Relaxed structures: F-43m GaN(110) on F-43m SiC(110)

1 cell of GaN(110) on 1 of SiC(110), with [1-10] along [1-10]; the film is strained by −3.2% and −3.2% in the plane and +2.1% along its normal. The learned potential PET-MAD placed the film on the substrate, for up to three pairs of terminations. DFT then relaxed up to 6 Å on each side of the interface, with the rest of the substrate held and the rest of the film rigid, and the same atoms of each slab alone.

The interface (12 C, 12 Ga, 12 N and 12 Si atoms), relaxed in r2SCAN+rVV10:
48
Lattice="3.0762 0 0 0 4.3503 0 0 0 50.4" pbc="T T F"
C 3.074 1.129 7.051
Si 1.534 1.952 7.288
Si 3.075 0.003 8.52
C 1.536 3.291 8.558
C 3.075 1.085 10.102
Si 1.537 2.173 10.128
Si 3.075 0.003 11.643
C 1.536 3.267 11.647
C 0 1.088 13.181
Si 1.538 2.175 13.181
Si 0 0 14.72
C 1.538 3.263 14.72
C 0 1.088 16.258
Si 1.538 2.175 16.258
Si 0 0 17.796
C 1.538 3.263 17.796
C 0.001 1.088 19.338
Si 1.539 2.176 19.333
C 1.54 3.261 20.865
Si 0.002 4.349 20.879
C 0.002 1.09 22.429
Si 1.54 2.175 22.404
C 1.539 3.278 23.908
Si 0.001 4.311 23.943
N 0.001 0.894 25.465
Ga 1.539 2.085 25.478
N 1.539 3.069 27.134
Ga 0.001 4.199 27.113
N 0.001 0.895 28.73
Ga 1.539 2.022 28.744
N 1.539 3.07 30.358
Ga 0.001 4.197 30.355
N 0.001 0.895 31.974
Ga 1.54 2.022 31.974
N 1.539 3.07 33.596
Ga 0.002 4.197 33.597
N 0.001 0.895 35.219
Ga 1.54 2.022 35.219
N 1.539 3.07 36.841
Ga 0.002 4.197 36.842
N 0.001 0.895 38.464
Ga 1.54 2.022 38.464
N 1.539 3.061 40.088
Ga 0.002 4.189 40.064
N 0.001 0.899 41.696
Ga 1.539 2.013 41.741
Ga 0.003 3.992 43.132
N 1.54 3.046 43.377

The strained slab of F-43m GaN(110) alone (12 Ga and 12 N atoms), relaxed in r2SCAN+rVV10:
24
Lattice="3.0762 0 0 0 4.3503 0 0 0 32" pbc="T T F"
N 0.002 0.878 7.025
Ga 1.54 1.829 7.264
N 1.54 3.087 8.706
Ga 0.001 4.201 8.665
N 0.001 0.898 10.32
Ga 1.539 2.026 10.339
N 1.539 3.08 11.947
Ga 0.001 4.208 11.941
N 0 0.903 13.563
Ga 1.539 2.031 13.563
N 1.538 3.079 15.185
Ga 0.001 4.206 15.185
N 0 0.903 16.808
Ga 1.539 2.031 16.808
N 1.538 3.079 18.43
Ga 0.001 4.206 18.43
N 0 0.903 20.053
Ga 1.539 2.031 20.053
N 1.539 3.07 21.677
Ga 0.002 4.197 21.653
N 0 0.908 23.285
Ga 1.539 2.022 23.33
Ga 0.002 4.001 24.721
N 1.54 3.054 24.966
